Relaxed structures: P42/mnm SnO2(100) on Pmn21 Cu3AsS4(110)

4 cells of SnO2(100) on 1 of Cu3AsS4(110), with [001] along [001]; the film is strained by +2.3% and −4.7% in the plane and +0.9% along its normal. The learned potential PET-MAD placed the film on the substrate, for up to three pairs of terminations. DFT then relaxed up to 6 Å on each side of the interface, with the rest of the substrate held and the rest of the film rigid, and the same atoms of each slab alone.

The interface (10 As, 30 Cu, 64 O, 40 S and 32 Sn atoms), relaxed in r2SCAN+rVV10:
176
Lattice="6.1074 0 0 0 9.7234 0 0 0 57.6" pbc="T T F"
S 3.785 2.035 6.786
S 0.773 4.373 7.259
Cu 5.856 2.414 7.447
Cu 2.853 3.802 7.747
S 3.757 8.398 7.92
S 0.78 0.653 8.289
As 3.045 0.705 8.388
Cu 5.821 8.487 8.629
As 0.02 4.949 9.25
S 3.888 5.043 9.227
S 0.856 6.981 9.707
Cu 3.115 7.124 9.661
Cu 6.067 1.437 10.288
S 3.796 1.427 10.403
S 0.765 3.526 10.802
Cu 3.044 3.56 10.765
S 3.849 7.721 11.698
Cu 6.103 7.721 11.688
S 0.753 0.115 12.008
Cu 3.01 0.062 12.041
Cu 6.064 4.267 12.796
S 3.807 4.242 12.853
As 3.055 6.324 13.246
S 0.817 6.306 13.267
As 0.002 0.792 14.016
S 3.871 0.81 13.995
S 0.753 2.874 14.409
Cu 3.01 2.849 14.466
Cu 6.064 7.054 15.221
S 3.807 7.001 15.254
S 0.779 9.144 15.592
Cu 3.048 9.139 15.597
S 3.833 3.506 16.485
Cu 6.101 3.51 16.48
S 0.753 5.648 16.823
Cu 3.01 5.596 16.856
Cu 6.064 0.077 17.611
S 3.807 0.052 17.668
S 0.817 2.116 18.082
As 3.055 2.134 18.061
As 0.002 6.326 18.831
S 3.871 6.344 18.81
S 0.753 8.408 19.224
Cu 3.01 8.383 19.281
Cu 6.064 2.864 20.036
S 3.807 2.811 20.069
Cu 3.048 4.95 20.412
S 0.779 4.954 20.407
S 3.833 9.039 21.3
Cu 6.101 9.043 21.295
S 0.753 1.459 21.638
Cu 3.01 1.406 21.671
Cu 6.064 5.611 22.426
S 3.807 5.585 22.483
S 0.817 7.65 22.897
As 3.055 7.667 22.876
As 0.002 2.136 23.646
S 3.871 2.154 23.625
S 0.753 4.218 24.039
Cu 3.01 4.193 24.096
S 3.829 8.307 24.899
Cu 6.091 8.365 24.885
Cu 3.042 0.699 25.152
S 0.787 0.758 25.216
Cu 0.004 4.863 26.136
S 3.839 4.954 26.056
S 0.778 7.016 26.537
Cu 3.038 7.028 26.674
S 3.897 1.398 27.133
Cu 0.039 1.503 27.224
As 3.042 3.449 27.506
S 0.791 3.545 27.823
Cu 2.858 9.648 28.362
As 0.066 7.821 28.549
S 3.903 7.756 28.673
S 0.749 0.15 28.896
S 3.808 3.95 29.472
Cu 2.898 5.981 29.51
Cu 5.923 4.573 29.605
S 0.85 6.501 30.18
O 5.642 4.089 31.734
O 2.546 9.13 31.778
O 5.553 9.159 31.798
O 2.533 4.389 31.954
Sn 0.997 8.449 32.788
Sn 4.08 3.608 32.898
Sn 4.053 8.487 32.872
Sn 1.033 3.591 32.95
O 2.563 2.442 33.705
O 2.529 7.346 33.713
O 5.587 7.335 33.705
O 5.594 2.509 33.781
O 1.009 0.125 34.333
O 4.072 0.128 34.374
O 1 5 34.39
O 4.088 5.002 34.368
Sn 2.538 1.098 35.28
Sn 5.6 1.107 35.29
Sn 2.544 5.998 35.269
Sn 5.596 6.012 35.294
O 1.022 2.076 36.221
O 4.064 2.068 36.229
O 1.022 6.947 36.231
O 4.063 6.95 36.226
O 2.544 4.497 36.708
O 5.596 4.501 36.72
O 5.598 9.35 36.72
O 2.541 9.351 36.719
Sn 1.016 3.567 37.683
Sn 4.07 3.567 37.683
Sn 1.016 8.428 37.683
Sn 4.07 8.428 37.683
O 2.542 2.679 38.686
O 5.595 2.679 38.686
O 2.542 7.541 38.686
O 5.595 7.541 38.686
O 1.018 0.25 39.075
O 4.072 0.25 39.075
O 1.018 5.111 39.075
O 4.072 5.111 39.075
Sn 2.545 1.136 40.081
Sn 5.599 1.136 40.081
Sn 2.545 5.997 40.081
Sn 5.599 5.997 40.081
O 1.019 2.023 41.084
O 4.073 2.023 41.084
O 1.019 6.885 41.084
O 4.073 6.885 41.084
O 2.543 4.453 41.475
O 5.597 4.453 41.475
O 2.543 9.315 41.475
O 5.597 9.315 41.475
Sn 1.016 3.567 42.479
Sn 4.07 3.567 42.479
Sn 1.016 8.428 42.479
Sn 4.07 8.428 42.479
O 2.542 2.679 43.482
O 5.595 2.679 43.482
O 2.542 7.541 43.482
O 5.595 7.541 43.482
O 1.018 0.25 43.872
O 4.072 0.25 43.872
O 1.018 5.111 43.872
O 4.072 5.111 43.872
Sn 2.545 1.136 44.877
Sn 5.599 1.136 44.877
Sn 2.545 5.997 44.877
Sn 5.599 5.997 44.877
O 1.019 2.053 45.849
O 4.072 2.053 45.849
O 1.019 6.915 45.849
O 4.072 6.915 45.849
O 2.543 4.494 46.313
O 5.597 4.494 46.313
O 2.543 9.356 46.313
O 5.597 9.356 46.313
Sn 1.017 3.558 47.276
Sn 4.07 3.558 47.276
Sn 1.017 8.42 47.276
Sn 4.07 8.42 47.276
O 2.543 2.583 48.206
O 5.597 2.583 48.206
O 2.543 7.444 48.206
O 5.597 7.444 48.206
O 1.018 0.076 48.801
O 4.072 0.076 48.801
O 1.018 4.938 48.801
O 4.072 4.938 48.801
Sn 2.544 1.182 49.692
Sn 5.597 1.182 49.692
Sn 2.544 6.044 49.692
Sn 5.597 6.044 49.692
O 1.017 1.77 50.782
O 4.071 1.77 50.782
O 1.017 6.632 50.782
O 4.071 6.632 50.782

The strained slab of P42/mnm SnO2(100) alone (64 O and 32 Sn atoms), relaxed in r2SCAN+rVV10:
96
Lattice="6.1074 0 0 0 9.7234 0 0 0 33.6" pbc="T T F"
O 2.551 4.242 7.311
O 5.604 4.242 7.311
O 2.551 9.104 7.311
O 5.604 9.104 7.311
Sn 1.024 3.642 8.395
Sn 4.077 3.642 8.395
Sn 1.024 8.504 8.395
Sn 4.078 8.504 8.395
O 2.551 2.524 9.274
O 5.604 2.524 9.274
O 2.551 7.386 9.274
O 5.604 7.386 9.274
O 1.024 0.174 9.882
O 4.078 0.174 9.882
O 1.024 5.036 9.882
O 4.078 5.036 9.882
Sn 2.551 1.157 10.806
Sn 5.604 1.157 10.806
Sn 2.551 6.019 10.806
Sn 5.604 6.019 10.806
O 1.024 2.097 11.767
O 4.078 2.097 11.766
O 1.024 6.958 11.767
O 4.078 6.958 11.767
O 2.551 4.518 12.236
O 5.605 4.518 12.236
O 2.551 9.38 12.236
O 5.605 9.38 12.236
Sn 1.024 3.596 13.203
Sn 4.078 3.596 13.203
Sn 1.024 8.458 13.203
Sn 4.078 8.458 13.203
O 2.55 2.709 14.207
O 5.603 2.709 14.207
O 2.55 7.57 14.207
O 5.603 7.57 14.207
O 1.026 0.279 14.596
O 4.08 0.279 14.596
O 1.026 5.141 14.596
O 4.08 5.141 14.596
Sn 2.553 1.165 15.602
Sn 5.607 1.165 15.602
Sn 2.553 6.027 15.602
Sn 5.607 6.027 15.602
O 1.027 2.053 16.605
O 4.081 2.053 16.605
O 1.027 6.915 16.605
O 4.081 6.915 16.605
O 2.551 4.483 16.995
O 5.605 4.483 16.995
O 2.551 9.345 16.995
O 5.605 9.345 16.995
Sn 1.024 3.596 18
Sn 4.078 3.596 18
Sn 1.024 8.458 18
Sn 4.078 8.458 18
O 2.55 2.709 19.003
O 5.603 2.709 19.003
O 2.55 7.57 19.003
O 5.603 7.57 19.003
O 1.026 0.279 19.393
O 4.08 0.279 19.393
O 1.026 5.141 19.393
O 4.08 5.141 19.393
Sn 2.553 1.165 20.398
Sn 5.607 1.165 20.398
Sn 2.553 6.027 20.398
Sn 5.607 6.027 20.398
O 1.027 2.083 21.369
O 4.08 2.083 21.369
O 1.027 6.945 21.369
O 4.08 6.945 21.369
O 2.551 4.524 21.834
O 5.605 4.524 21.834
O 2.551 9.385 21.834
O 5.605 9.385 21.834
Sn 1.025 3.588 22.797
Sn 4.078 3.588 22.797
Sn 1.025 8.449 22.797
Sn 4.078 8.449 22.797
O 2.551 2.612 23.726
O 5.605 2.612 23.726
O 2.551 7.474 23.726
O 5.605 7.474 23.726
O 1.026 0.106 24.322
O 4.08 0.106 24.322
O 1.026 4.967 24.322
O 4.08 4.967 24.322
Sn 2.552 1.212 25.213
Sn 5.605 1.212 25.213
Sn 2.552 6.073 25.213
Sn 5.605 6.073 25.213
O 1.025 1.8 26.303
O 4.079 1.8 26.303
O 1.025 6.662 26.303
O 4.079 6.662 26.303
